Relaxed structures: F-43m CdSe(110) on P63/mmc MoSe2(0001)

4 cells of CdSe(110) on 11 of MoSe2(0001), with [1-10] along [5-4-10]; the film is strained by +2.6% and −3.7% in the plane and +1.0% along its normal. The learned potential PET-MAD placed the film on the substrate, for up to three pairs of terminations. DFT then relaxed up to 6 Å on each side of the interface, with the rest of the substrate held and the rest of the film rigid, and the same atoms of each slab alone.

The interface (44 Cd, 44 Mo and 132 Se atoms), relaxed in r2SCAN+rVV10:
220
Lattice="-1.655 8.5995 0 -11.5849 -2.8665 0 0 0 61.44" pbc="T T F"
Se -9.925 -1.911 6.532
Se -11.58 0.955 6.532
Se -8.27 0.955 6.532
Se -4.96 0.955 6.532
Se -1.65 0.955 6.532
Se -9.925 3.822 6.532
Se -6.615 3.822 6.532
Se -3.305 3.822 6.532
Se -8.27 6.688 6.532
Se -4.96 6.688 6.532
Se -1.65 6.688 6.532
Mo -11.582 -0.956 8.187
Mo -8.272 -0.956 8.187
Mo -4.962 -0.956 8.187
Mo -9.927 1.91 8.187
Mo -6.617 1.91 8.187
Mo -3.307 1.91 8.187
Mo -11.582 4.777 8.187
Mo -8.272 4.777 8.187
Mo -4.962 4.777 8.187
Mo -1.652 4.777 8.187
Mo -3.307 7.643 8.187
Se -9.928 -1.912 9.836
Se -11.582 0.954 9.836
Se -8.273 0.954 9.836
Se -4.963 0.954 9.836
Se -1.653 0.954 9.836
Se -9.928 3.821 9.836
Se -6.617 3.821 9.836
Se -3.308 3.821 9.836
Se -8.273 6.687 9.836
Se -4.963 6.687 9.836
Se -1.653 6.687 9.836
Se -11.585 -0.955 13.121
Se -8.275 -0.956 13.121
Se -4.965 -0.955 13.121
Se -9.93 1.911 13.121
Se -6.62 1.911 13.121
Se -3.31 1.911 13.121
Se -11.585 4.777 13.121
Se -8.275 4.778 13.121
Se -4.965 4.777 13.121
Se -1.655 4.777 13.121
Se -3.31 7.644 13.121
Mo -9.93 -1.911 14.78
Mo -11.585 0.956 14.78
Mo -8.275 0.956 14.78
Mo -4.965 0.956 14.78
Mo -1.655 0.956 14.78
Mo -9.93 3.822 14.78
Mo -6.62 3.822 14.78
Mo -3.31 3.822 14.78
Mo -8.275 6.689 14.78
Mo -4.965 6.689 14.78
Mo -1.655 6.689 14.78
Se -11.585 -0.955 16.439
Se -8.275 -0.956 16.439
Se -4.965 -0.955 16.439
Se -9.93 1.911 16.439
Se -6.62 1.911 16.439
Se -3.31 1.911 16.439
Se -11.585 4.777 16.439
Se -8.275 4.778 16.439
Se -4.965 4.777 16.439
Se -1.655 4.777 16.439
Se -3.31 7.644 16.439
Se -9.93 -1.911 19.684
Se -11.585 0.956 19.684
Se -8.275 0.956 19.684
Se -4.965 0.956 19.684
Se -1.655 0.956 19.684
Se -9.93 3.822 19.684
Se -6.62 3.822 19.684
Se -3.31 3.822 19.684
Se -8.275 6.689 19.684
Se -4.965 6.689 19.684
Se -1.655 6.689 19.684
Mo -11.585 -0.955 21.343
Mo -8.275 -0.956 21.343
Mo -4.965 -0.955 21.343
Mo -9.93 1.911 21.343
Mo -6.62 1.911 21.343
Mo -3.31 1.911 21.343
Mo -11.585 4.777 21.343
Mo -8.275 4.778 21.343
Mo -4.965 4.777 21.343
Mo -1.655 4.777 21.343
Mo -3.31 7.644 21.343
Se -9.93 -1.911 23.002
Se -11.585 0.956 23.002
Se -8.275 0.956 23.002
Se -4.965 0.956 23.002
Se -1.655 0.956 23.002
Se -9.93 3.822 23.002
Se -6.62 3.822 23.002
Se -3.31 3.822 23.002
Se -8.275 6.689 23.002
Se -4.965 6.689 23.002
Se -1.655 6.689 23.002
Se -3.328 1.912 26.246
Se -4.985 4.785 26.241
Se -11.599 -0.941 26.251
Se -8.286 -0.944 26.26
Se -4.982 -0.946 26.257
Se -9.94 1.922 26.27
Se -6.635 1.914 26.261
Se -11.598 4.788 26.262
Se -8.295 4.781 26.262
Se -1.656 4.793 26.253
Se -3.321 7.647 26.256
Mo -9.948 -1.894 27.911
Mo -11.6 0.964 27.921
Mo -8.285 0.962 27.924
Mo -4.981 0.964 27.92
Mo -1.67 0.962 27.903
Mo -9.947 3.833 27.927
Mo -6.635 3.826 27.911
Mo -3.318 3.831 27.888
Mo -8.286 6.692 27.915
Mo -4.981 6.695 27.907
Mo -1.67 6.698 27.92
Se -4.967 4.776 29.533
Se -11.613 -0.951 29.563
Se -8.282 -0.955 29.573
Se -4.977 -0.955 29.571
Se -9.941 1.917 29.581
Se -6.63 1.921 29.584
Se -3.316 1.933 29.554
Se -11.607 4.805 29.566
Se -8.284 4.785 29.583
Se -1.676 4.783 29.575
Se -3.332 7.654 29.576
Se -10.133 -0.597 32.771
Se -4.434 0.866 32.767
Se -10.981 3.669 32.785
Se -5.286 5.177 32.836
Cd -9.348 1.768 33.421
Cd -3.659 3.245 33.398
Cd -10.207 6.049 33.397
Cd -4.449 7.557 33.372
Cd -11.474 -0.934 34.998
Cd -5.684 0.497 35.041
Cd -12.303 3.351 35.026
Se -1.784 3.774 35.125
Cd -6.521 4.825 35.112
Se -2.595 8.082 35.121
Se -7.547 2.362 35.191
Se -8.412 6.66 35.178
Se -10.097 -0.525 37.26
Se -4.272 0.898 37.273
Cd -9.036 1.905 37.337
Cd -3.212 3.33 37.318
Se -10.91 3.771 37.269
Se -5.074 5.21 37.304
Cd -9.876 6.216 37.343
Cd -4.035 7.653 37.311
Cd -11.483 -0.935 39.476
Cd -5.691 0.498 39.476
Se -7.566 2.352 39.476
Cd -12.31 3.365 39.476
Se -1.773 3.786 39.476
Cd -6.518 4.798 39.476
Se -8.393 6.652 39.476
Se -2.601 8.085 39.476
Se -10.048 -0.514 41.657
Se -4.256 0.919 41.657
Cd -9.001 1.932 41.657
Cd -3.208 3.365 41.657
Se -10.876 3.786 41.657
Se -5.083 5.219 41.657
Cd -9.828 6.231 41.657
Cd -4.036 7.665 41.657
Cd -11.483 -0.935 43.838
Cd -5.691 0.498 43.838
Se -7.566 2.352 43.838
Cd -12.31 3.365 43.838
Se -1.773 3.786 43.838
Cd -6.518 4.798 43.838
Se -8.393 6.652 43.838
Se -2.601 8.085 43.838
Se -10.048 -0.514 46.019
Se -4.256 0.919 46.019
Cd -9.001 1.932 46.019
Cd -3.208 3.365 46.019
Se -10.876 3.786 46.019
Se -5.083 5.219 46.019
Cd -9.828 6.231 46.019
Cd -4.036 7.665 46.019
Cd -11.483 -0.935 48.2
Cd -5.691 0.498 48.2
Se -7.566 2.352 48.2
Cd -12.31 3.365 48.2
Se -1.773 3.786 48.2
Cd -6.518 4.798 48.2
Se -8.393 6.652 48.2
Se -2.601 8.085 48.2
Cd -9.034 1.906 50.332
Cd -3.241 3.339 50.332
Cd -9.861 6.205 50.332
Cd -4.069 7.639 50.332
Se -10.084 -0.535 50.41
Se -4.292 0.898 50.41
Se -10.912 3.764 50.41
Se -5.119 5.198 50.41
Se -7.574 2.344 52.503
Se -1.781 3.777 52.503
Se -8.401 6.644 52.503
Se -2.608 8.077 52.503
Cd -11.492 -0.938 52.664
Cd -5.699 0.496 52.664
Cd -12.319 3.362 52.664
Cd -6.527 4.795 52.664
Cd -9.455 1.766 54.201
Cd -3.663 3.199 54.201
Cd -10.283 6.066 54.201
Cd -4.49 7.499 54.201
Se -10.206 -0.6 54.918
Se -4.413 0.834 54.918
Se -11.033 3.7 54.918
Se -5.241 5.133 54.918

The strained slab of F-43m CdSe(110) alone (44 Cd and 44 Se atoms), relaxed in r2SCAN+rVV10:
88
Lattice="-1.655 8.5995 0 -11.5849 -2.8665 0 0 0 35.84" pbc="T T F"
Se -10.204 -0.59 6.839
Se -4.412 0.844 6.841
Se -11.031 3.71 6.839
Se -5.242 5.144 6.838
Cd -9.455 1.778 7.552
Cd -3.665 3.212 7.553
Cd -10.283 6.078 7.553
Cd -4.492 7.51 7.553
Cd -11.494 -0.924 9.095
Cd -5.703 0.51 9.096
Cd -12.322 3.376 9.095
Cd -6.529 4.81 9.095
Se -7.581 2.357 9.256
Se -1.789 3.789 9.255
Se -8.409 6.656 9.256
Se -2.616 8.089 9.256
Se -10.085 -0.532 11.347
Se -4.293 0.901 11.347
Se -10.913 3.767 11.346
Se -5.121 5.201 11.347
Cd -9.035 1.907 11.428
Cd -3.243 3.34 11.427
Cd -9.863 6.207 11.428
Cd -4.07 7.64 11.427
Cd -11.482 -0.939 13.559
Cd -5.689 0.494 13.559
Se -7.564 2.348 13.559
Cd -12.309 3.36 13.559
Se -1.772 3.781 13.559
Cd -6.517 4.793 13.559
Se -8.392 6.647 13.559
Se -2.599 8.081 13.559
Se -10.047 -0.519 15.74
Se -4.255 0.915 15.74
Cd -8.999 1.927 15.74
Cd -3.207 3.36 15.74
Se -10.874 3.781 15.74
Se -5.082 5.214 15.74
Cd -9.827 6.227 15.74
Cd -4.035 7.66 15.74
Cd -11.482 -0.939 17.921
Cd -5.689 0.494 17.921
Se -7.564 2.348 17.921
Cd -12.309 3.36 17.921
Se -1.772 3.781 17.921
Cd -6.517 4.793 17.921
Se -8.392 6.647 17.921
Se -2.599 8.081 17.921
Se -10.047 -0.519 20.102
Se -4.255 0.915 20.102
Cd -8.999 1.927 20.102
Cd -3.207 3.36 20.102
Se -10.874 3.781 20.102
Se -5.082 5.214 20.102
Cd -9.827 6.227 20.102
Cd -4.035 7.66 20.102
Cd -11.482 -0.939 22.284
Cd -5.689 0.494 22.284
Se -7.564 2.348 22.284
Cd -12.309 3.36 22.284
Se -1.772 3.781 22.284
Cd -6.517 4.793 22.284
Se -8.392 6.647 22.284
Se -2.599 8.081 22.284
Cd -9.033 1.901 24.415
Cd -3.24 3.334 24.415
Cd -9.86 6.201 24.415
Cd -4.068 7.634 24.415
Se -10.083 -0.54 24.493
Se -4.291 0.893 24.493
Se -10.911 3.76 24.493
Se -5.118 5.193 24.493
Se -7.572 2.339 26.586
Se -1.78 3.772 26.586
Se -8.4 6.639 26.586
Se -2.607 8.072 26.586
Cd -11.491 -0.942 26.747
Cd -5.698 0.491 26.747
Cd -12.318 3.358 26.747
Cd -6.526 4.791 26.747
Cd -9.454 1.761 28.284
Cd -3.662 3.195 28.284
Cd -10.281 6.061 28.284
Cd -4.489 7.494 28.284
Se -10.205 -0.604 29.002
Se -4.412 0.829 29.002
Se -11.032 3.695 29.002
Se -5.24 5.129 29.002
